Relaxed structures: P21/m MoTe2(001) on P21/c Ba2TiO4(010)

6 cells of MoTe2(001) on 2 of Ba2TiO4(010), with [130] along [001]; the film is strained by −0.2% and −3.6% in the plane and +3.2% along its normal. The learned potential PET-MAD placed the film on the substrate, for up to three pairs of terminations. DFT then relaxed up to 6 Å on each side of the interface, with the rest of the substrate held and the rest of the film rigid, and the same atoms of each slab alone.

The interface (40 Ba, 24 Mo, 80 O, 48 Te and 20 Ti atoms), relaxed in r2SCAN+rVV10:
212
Lattice="5.4697 10.4784 0 -12.191 0 0 0 0 46.08" pbc="T T F"
O -5.71 10.224 6.693
O 0.385 10.224 6.693
Ba -10.95 2.204 6.767
Ba -4.854 2.204 6.767
O -9.658 4.056 7.945
O -3.563 4.056 7.945
Ba -4.84 6.391 7.883
Ba 1.255 6.391 7.883
O -7.302 5.83 8.096
O -1.207 5.83 8.096
O -6.814 2.823 8.187
O -0.719 2.823 8.187
Ti -5.131 9.762 8.306
Ti 0.965 9.762 8.306
O -3.645 8.732 8.536
O 2.451 8.732 8.536
Ti -7.943 4.24 8.611
Ti -1.848 4.24 8.611
O -10.182 0.936 9.005
O -4.086 0.936 9.005
Ba -7.558 0.496 9.235
Ba -1.462 0.496 9.235
O -6.443 9.038 9.346
O -0.347 9.038 9.346
O -4.71 5.982 10.331
O 1.386 5.982 10.331
Ba -8.13 7.257 10.293
Ba -2.034 7.257 10.293
Ba -4.679 3.168 10.425
Ba 1.417 3.168 10.425
O -8.109 4.382 10.405
O -2.014 4.382 10.405
O -6.211 1.441 11.743
O -0.116 1.441 11.743
Ba -5.209 9.657 11.652
Ba 0.886 9.657 11.652
O -2.559 9.712 11.79
O 3.537 9.712 11.79
Ti -4.997 6.106 12.1
Ti 1.098 6.106 12.1
O -9.144 1.958 12.207
O -3.049 1.958 12.207
O -6.409 7.197 12.445
O -0.314 7.197 12.445
Ti -7.732 0.866 12.552
Ti -1.637 0.866 12.552
O -5.304 4.468 12.857
O 0.792 4.468 12.857
O -3.465 6.692 12.898
O 2.631 6.692 12.898
Ba -7.986 4.447 13.034
Ba -1.891 4.447 13.034
Ba -10.937 2.08 14.236
Ba -4.841 2.08 14.236
Ba -1.88 8.399 14.243
Ba 4.216 8.399 14.243
O -5.362 9.768 14.156
O 0.733 9.768 14.156
O -7.454 0.71 14.323
O -1.359 0.71 14.323
Ba -4.83 6.032 15.445
Ba 1.265 6.032 15.445
O -9.352 3.786 15.581
O -3.256 3.786 15.581
O -7.513 6.011 15.622
O -1.417 6.011 15.622
Ti -5.084 9.612 15.927
Ti 1.011 9.612 15.927
O -6.407 3.281 16.034
O -0.312 3.281 16.034
O -3.673 8.521 16.271
O 2.423 8.521 16.271
Ti -7.819 4.373 16.379
Ti -1.724 4.373 16.379
O -10.248 0.772 16.684
O -4.152 0.772 16.684
O -6.617 9.025 16.725
O -0.521 9.025 16.725
Ba -7.565 0.793 16.861
Ba -1.47 0.793 16.861
O -4.719 5.949 17.983
O 1.376 5.949 17.983
Ba -4.615 3.159 18.063
Ba 1.481 3.159 18.063
O -8.097 4.529 18.15
O -2.002 4.529 18.15
Ba -8.202 7.319 18.07
Ba -2.107 7.319 18.07
Ba -5.251 9.686 19.272
Ba 0.844 9.686 19.272
O -6.2 1.453 19.407
O -0.104 1.453 19.407
O -2.569 9.707 19.449
O 3.527 9.707 19.449
Ti -4.997 6.106 19.754
Ti 1.098 6.106 19.754
O -9.144 1.958 19.861
O -3.049 1.958 19.861
O -6.404 7.213 20.067
O -0.317 7.196 20.082
Ti -7.727 0.882 20.198
Ti -1.629 0.877 20.195
O 0.824 4.473 20.541
O -3.465 6.671 20.538
O 2.628 6.676 20.548
Ba -1.848 4.434 20.647
O -5.307 4.482 20.552
Ba -7.965 4.43 20.667
Ba -1.983 8.414 21.841
Ba 4.171 8.4 21.844
O 0.735 9.713 21.823
O -5.28 9.649 21.865
O -1.309 0.733 21.956
O -7.443 0.797 21.97
Ba -10.829 1.967 22.01
Ba -4.781 1.999 21.973
O -3.045 3.699 22.933
O -9.125 3.743 23.026
Ba 1.288 5.671 23.049
Ba -4.81 5.653 23.118
O -1.335 6.041 23.225
O -7.458 6.106 23.311
Ti 0.906 9.486 23.602
Ti -5.143 9.448 23.654
O -0.243 3.411 23.84
O 2.032 8.052 23.937
O -6.374 3.506 23.958
Ti -1.75 4.417 23.989
O -4.003 8.022 24.005
Ti -7.873 4.509 24.096
O -10.002 0.554 24.216
O -3.934 0.572 24.198
O -0.809 9.269 24.233
O -6.882 9.255 24.252
Ba -1.451 1.09 24.407
Ba -7.543 1.111 24.463
Ba -2.007 7.381 25.394
Ba 3.908 7.582 25.472
O -2.387 4.902 25.582
O -8.549 5.041 25.7
Te -3.651 0.609 28.089
Te -0.708 2.361 28.1
Te -9.955 4.075 28.05
Te -6.957 5.742 28.13
Te -4.144 7.591 28.164
Te -1.138 9.373 28.162
Te -9.791 0.63 28.694
Te -6.854 2.357 28.677
Te -3.907 4.127 28.667
Te -0.968 5.87 28.688
Te 1.98 7.61 28.688
Te -7.261 9.366 28.697
Mo -1.869 0.93 30.077
Mo 1.073 2.674 30.083
Mo -8.195 4.394 30.061
Mo -5.221 6.147 30.138
Mo -2.305 7.903 30.102
Mo 0.693 9.669 30.087
Mo -7.516 0.188 30.315
Mo -4.556 1.943 30.274
Mo -1.628 3.685 30.271
Mo 1.329 5.41 30.265
Mo -7.902 7.16 30.273
Mo -4.992 8.927 30.317
Te -11.784 0.498 31.684
Te -8.844 2.235 31.681
Te -5.901 3.957 31.679
Te -2.935 5.713 31.691
Te 0.007 7.467 31.659
Te 2.961 9.21 31.667
Te -9.079 5.748 32.242
Te -5.694 0.51 32.262
Te -2.769 2.267 32.255
Te 0.165 4.017 32.252
Te -6.149 7.502 32.287
Te -3.186 9.235 32.288
Te -10.402 1.489 35.367
Te -7.459 3.236 35.367
Te -4.516 4.982 35.367
Te -1.572 6.729 35.367
Te 1.371 8.475 35.367
Te 4.315 10.221 35.367
Te -4.298 1.48 35.94
Te -1.354 3.226 35.94
Te 1.589 4.973 35.94
Te -7.658 6.719 35.94
Te -4.715 8.465 35.94
Te -1.771 10.212 35.94
Mo -0.022 1.193 37.344
Mo -9.269 2.939 37.344
Mo -6.326 4.686 37.344
Mo -3.382 6.432 37.344
Mo -0.439 8.179 37.344
Mo 2.505 9.925 37.344
Mo -9.506 0.176 37.544
Mo -6.563 1.922 37.544
Mo -3.619 3.669 37.544
Mo -0.676 5.415 37.544
Mo 2.268 7.162 37.544
Mo -6.98 8.908 37.544
Te -2.283 1.634 38.966
Te 0.661 3.38 38.966
Te -8.587 5.126 38.966
Te -5.644 6.873 38.966
Te -2.7 8.619 38.966
Te 0.243 10.366 38.966
Te -8.366 1.621 39.517
Te -5.422 3.368 39.517
Te -2.479 5.114 39.517
Te 0.465 6.86 39.517
Te 3.408 8.607 39.517
Te -5.839 10.353 39.517

The strained slab of P21/m MoTe2(001) alone (24 Mo and 48 Te atoms), relaxed in r2SCAN+rVV10:
72
Lattice="5.4697 10.4784 0 -12.191 0 0 0 0 25.6" pbc="T T F"
Te -3.706 0.591 7.119
Te -0.762 2.337 7.119
Te -10.01 4.084 7.119
Te -7.066 5.83 7.119
Te -4.123 7.576 7.119
Te -1.179 9.323 7.119
Te -9.836 0.619 7.698
Te -6.893 2.365 7.698
Te -3.949 4.112 7.698
Te -1.006 5.858 7.698
Te 1.938 7.605 7.698
Te 4.881 9.351 7.698
Mo -1.909 0.915 9.088
Mo 1.034 2.662 9.088
Mo -8.213 4.408 9.088
Mo -5.27 6.154 9.088
Mo -2.326 7.901 9.088
Mo 0.617 9.647 9.088
Mo -7.544 0.185 9.296
Mo -4.6 1.932 9.296
Mo -1.657 3.678 9.296
Mo 1.287 5.425 9.296
Mo -7.961 7.171 9.296
Mo -5.017 8.917 9.296
Te -11.811 0.482 10.678
Te -8.867 2.229 10.678
Te -5.924 3.975 10.678
Te -2.98 5.721 10.678
Te -0.037 7.468 10.678
Te 2.907 9.214 10.678
Te -5.742 0.501 11.268
Te -2.798 2.247 11.268
Te 0.145 3.994 11.268
Te -9.102 5.74 11.268
Te -6.159 7.486 11.268
Te -3.216 9.233 11.268
Te -10.076 0.86 14.297
Te -7.132 2.606 14.297
Te -4.189 4.353 14.297
Te -1.245 6.099 14.297
Te 1.698 7.846 14.297
Te 4.641 9.592 14.297
Te -3.971 0.85 14.87
Te -1.028 2.597 14.87
Te 1.916 4.343 14.87
Te -7.332 6.089 14.87
Te -4.388 7.836 14.87
Te -1.445 9.582 14.87
Mo -11.886 0.564 16.274
Mo -8.943 2.31 16.274
Mo -5.999 4.056 16.274
Mo -3.056 5.803 16.274
Mo -0.112 7.549 16.274
Mo 2.831 9.296 16.274
Mo -6.236 1.293 16.474
Mo -3.293 3.039 16.474
Mo -0.349 4.786 16.474
Mo 2.594 6.532 16.474
Mo -6.654 8.278 16.474
Mo -3.71 10.025 16.474
Te -1.956 1.004 17.897
Te 0.987 2.75 17.897
Te -8.26 4.497 17.897
Te -5.317 6.243 17.897
Te -2.374 7.99 17.897
Te 0.57 9.736 17.897
Te -8.039 0.992 18.447
Te -5.096 2.738 18.447
Te -2.152 4.484 18.447
Te 0.791 6.231 18.447
Te 3.735 7.977 18.447
Te -5.513 9.724 18.447

The interface (40 Ba, 24 Mo, 80 O, 48 Te and 20 Ti atoms), relaxed in r2SCAN+rVV10:
212
Lattice="5.4697 10.4784 0 -12.191 0 0 0 0 46.08" pbc="T T F"
O -5.71 10.224 6.697
O 0.385 10.224 6.697
Ba -10.95 2.204 6.771
Ba -4.854 2.204 6.771
O -9.658 4.056 7.95
O -3.563 4.056 7.95
Ba -4.84 6.391 7.887
Ba 1.255 6.391 7.887
O -7.302 5.83 8.101
O -1.207 5.83 8.101
O -6.814 2.823 8.192
O -0.719 2.823 8.192
Ti -5.131 9.762 8.31
Ti 0.965 9.762 8.31
O -3.645 8.732 8.541
O 2.451 8.732 8.541
Ti -7.943 4.24 8.616
Ti -1.848 4.24 8.616
O -10.182 0.936 9.01
O -4.086 0.936 9.01
Ba -7.558 0.496 9.239
Ba -1.462 0.496 9.239
O -6.443 9.038 9.35
O -0.347 9.038 9.35
O -4.71 5.982 10.336
O 1.386 5.982 10.336
Ba -8.13 7.257 10.297
Ba -2.034 7.257 10.297
Ba -4.679 3.168 10.43
Ba 1.417 3.168 10.43
O -8.109 4.382 10.41
O -2.014 4.382 10.41
O -6.211 1.441 11.747
O -0.116 1.441 11.747
Ba -5.209 9.657 11.657
Ba 0.886 9.657 11.657
O -2.559 9.712 11.794
O 3.537 9.712 11.794
Ti -4.997 6.106 12.104
Ti 1.098 6.106 12.104
O -9.144 1.958 12.212
O -3.049 1.958 12.212
O -6.409 7.197 12.449
O -0.314 7.197 12.449
Ti -7.732 0.866 12.556
Ti -1.637 0.866 12.556
O -5.304 4.468 12.861
O 0.792 4.468 12.861
O -3.465 6.692 12.903
O 2.631 6.692 12.903
Ba -7.986 4.447 13.039
Ba -1.891 4.447 13.039
Ba -10.937 2.08 14.24
Ba -4.841 2.08 14.24
Ba -1.88 8.399 14.247
Ba 4.216 8.399 14.247
O -5.362 9.768 14.161
O 0.733 9.768 14.161
O -7.454 0.71 14.327
O -1.359 0.71 14.327
Ba -4.83 6.032 15.449
Ba 1.265 6.032 15.449
O -9.352 3.786 15.585
O -3.256 3.786 15.585
O -7.513 6.011 15.626
O -1.417 6.011 15.626
Ti -5.084 9.612 15.931
Ti 1.011 9.612 15.931
O -6.407 3.281 16.039
O -0.312 3.281 16.039
O -3.673 8.521 16.276
O 2.423 8.521 16.276
Ti -7.819 4.373 16.383
Ti -1.724 4.373 16.383
O -10.248 0.772 16.688
O -4.152 0.772 16.688
O -6.617 9.025 16.729
O -0.521 9.025 16.729
Ba -7.565 0.793 16.865
Ba -1.47 0.793 16.865
O -4.719 5.949 17.987
O 1.376 5.949 17.987
Ba -4.615 3.159 18.067
Ba 1.481 3.159 18.067
Ba -8.202 7.319 18.074
Ba -2.107 7.319 18.074
O -8.097 4.529 18.154
O -2.002 4.529 18.154
Ba -5.251 9.686 19.276
Ba 0.844 9.686 19.276
O -6.2 1.453 19.412
O -0.104 1.453 19.412
O -2.569 9.707 19.453
O 3.527 9.707 19.453
Ti -4.997 6.106 19.758
Ti 1.098 6.106 19.758
O -9.144 1.958 19.866
O -3.049 1.958 19.866
O -6.412 7.197 20.086
O -0.308 7.215 20.071
Ti -7.725 0.877 20.199
Ti -1.631 0.882 20.203
O -5.273 4.473 20.545
O -3.467 6.676 20.55
O 2.63 6.671 20.544
O 0.788 4.482 20.556
Ba -7.945 4.434 20.653
Ba -1.869 4.43 20.671
Ba -1.929 8.399 21.845
Ba 4.114 8.414 21.847
O -5.367 9.718 21.83
O 0.815 9.646 21.87
O -7.403 0.734 21.961
O -1.351 0.795 21.975
Ba -10.876 2.001 21.984
Ba -4.737 1.966 22.007
O -9.151 3.712 22.943
O -3.027 3.731 23.026
Ba -4.809 5.66 23.058
Ba 1.279 5.661 23.122
O -7.431 6.045 23.237
O -1.367 6.103 23.301
Ti -5.192 9.487 23.607
Ti 0.95 9.446 23.658
O -6.344 3.411 23.837
O -4.079 8.042 23.934
O -0.281 3.507 23.975
Ti -7.848 4.42 23.996
O 2.097 8.028 24.013
Ti -1.782 4.511 24.095
O -10.01 0.564 24.205
O -3.926 0.558 24.222
O -6.907 9.28 24.247
O -0.789 9.243 24.255
Ba -7.529 1.086 24.415
Ba -1.466 1.116 24.463
Ba -8.1 7.384 25.403
Ba -2.209 7.585 25.468
O -8.466 4.9 25.6
O -2.476 5.051 25.691
Te -9.789 0.67 28.097
Te -6.847 2.426 28.104
Te -3.901 4.138 28.063
Te -0.902 5.803 28.143
Te 1.915 7.652 28.169
Te 4.913 9.436 28.161
Te -3.739 0.692 28.699
Te -0.8 2.419 28.685
Te 2.147 4.188 28.677
Te -7.101 5.932 28.7
Te -4.156 7.669 28.694
Te -1.206 9.426 28.7
Mo -8.003 0.992 30.082
Mo -5.067 2.734 30.09
Mo -2.14 4.456 30.073
Mo 0.833 6.21 30.146
Mo 3.755 7.968 30.108
Mo -5.451 9.727 30.09
Mo -1.462 0.248 30.321
Mo -10.694 2.003 30.282
Mo -7.762 3.748 30.28
Mo -4.809 5.472 30.277
Mo -1.848 7.222 30.284
Mo 1.063 8.989 30.323
Te -5.729 0.559 31.692
Te -2.79 2.295 31.69
Te 0.155 4.018 31.689
Te -9.071 5.776 31.699
Te -6.13 7.53 31.671
Te -3.178 9.273 31.673
Te -11.83 0.569 32.268
Te -8.904 2.325 32.262
Te -5.97 4.075 32.263
Te -3.023 5.809 32.254
Te -0.092 7.564 32.296
Te 2.868 9.295 32.295
Te -4.313 1.475 35.365
Te -1.369 3.221 35.365
Te 1.574 4.967 35.365
Te -7.673 6.714 35.365
Te -4.73 8.46 35.365
Te -1.787 10.207 35.365
Te -10.392 1.464 35.935
Te -7.449 3.211 35.935
Te -4.505 4.957 35.935
Te -1.562 6.703 35.935
Te 1.382 8.45 35.935
Te 4.325 10.196 35.935
Mo -6.116 1.174 37.344
Mo -3.172 2.921 37.344
Mo -0.229 4.667 37.344
Mo 2.715 6.413 37.344
Mo -6.533 8.16 37.344
Mo -3.59 9.906 37.344
Mo -3.411 0.155 37.54
Mo -0.468 1.901 37.54
Mo -9.715 3.648 37.54
Mo -6.772 5.394 37.54
Mo -3.828 7.14 37.54
Mo -0.885 8.887 37.54
Te -8.38 1.618 38.963
Te -5.437 3.365 38.963
Te -2.493 5.111 38.963
Te 0.45 6.858 38.963
Te 3.394 8.604 38.963
Te -5.854 10.35 38.963
Te -2.275 1.603 39.515
Te 0.669 3.349 39.515
Te -8.579 5.095 39.515
Te -5.636 6.842 39.515
Te -2.692 8.588 39.515
Te 0.251 10.335 39.515

The strained slab of P21/m MoTe2(001) alone (24 Mo and 48 Te atoms), relaxed in r2SCAN+rVV10:
72
Lattice="5.4697 10.4784 0 -12.191 0 0 0 0 25.6" pbc="T T F"
Te -9.846 0.683 7.121
Te -6.903 2.43 7.121
Te -3.959 4.176 7.121
Te -1.016 5.922 7.121
Te 1.928 7.669 7.121
Te 4.871 9.415 7.121
Te -3.791 0.72 7.697
Te -0.848 2.467 7.697
Te 2.096 4.213 7.697
Te -7.152 5.96 7.697
Te -4.208 7.706 7.697
Te -1.265 9.452 7.697
Mo -8.054 1.016 9.093
Mo -5.111 2.762 9.093
Mo -2.167 4.509 9.093
Mo 0.776 6.255 9.093
Mo 3.72 8.002 9.093
Mo -5.528 9.748 9.093
Mo -1.499 0.283 9.289
Mo -10.747 2.029 9.289
Mo -7.803 3.776 9.289
Mo -4.86 5.522 9.289
Mo -1.916 7.269 9.289
Mo 1.027 9.015 9.289
Te -5.763 0.579 10.68
Te -2.82 2.325 10.68
Te 0.123 4.072 10.68
Te -9.124 5.818 10.68
Te -6.181 7.564 10.68
Te -3.237 9.311 10.68
Te 0.287 0.622 11.265
Te -8.961 2.368 11.265
Te -6.017 4.114 11.265
Te -3.074 5.861 11.265
Te -0.13 7.607 11.265
Te 2.813 9.353 11.265
Te -7.547 0.194 14.301
Te -4.604 1.941 14.301
Te -1.66 3.687 14.301
Te 1.283 5.433 14.301
Te -7.964 7.18 14.301
Te -5.021 8.926 14.301
Te -1.435 0.184 14.871
Te -10.683 1.93 14.871
Te -7.739 3.677 14.871
Te -4.796 5.423 14.871
Te -1.852 7.169 14.871
Te 1.091 8.916 14.871
Mo -6.407 1.64 16.279
Mo -3.463 3.387 16.279
Mo -0.52 5.133 16.279
Mo 2.424 6.879 16.279
Mo -6.824 8.626 16.279
Mo -3.88 10.372 16.279
Mo -3.702 0.621 16.476
Mo -0.759 2.367 16.476
Mo -10.006 4.114 16.476
Mo -7.063 5.86 16.476
Mo -4.119 7.606 16.476
Mo -1.176 9.353 16.476
Te -11.614 0.338 17.899
Te -8.671 2.084 17.899
Te -5.727 3.831 17.899
Te -2.784 5.577 17.899
Te 0.16 7.324 17.899
Te 3.103 9.07 17.899
Te -5.509 0.322 18.451
Te -2.566 2.069 18.451
Te 0.378 3.815 18.451
Te -8.87 5.561 18.451
Te -5.926 7.308 18.451
Te -2.983 9.054 18.451
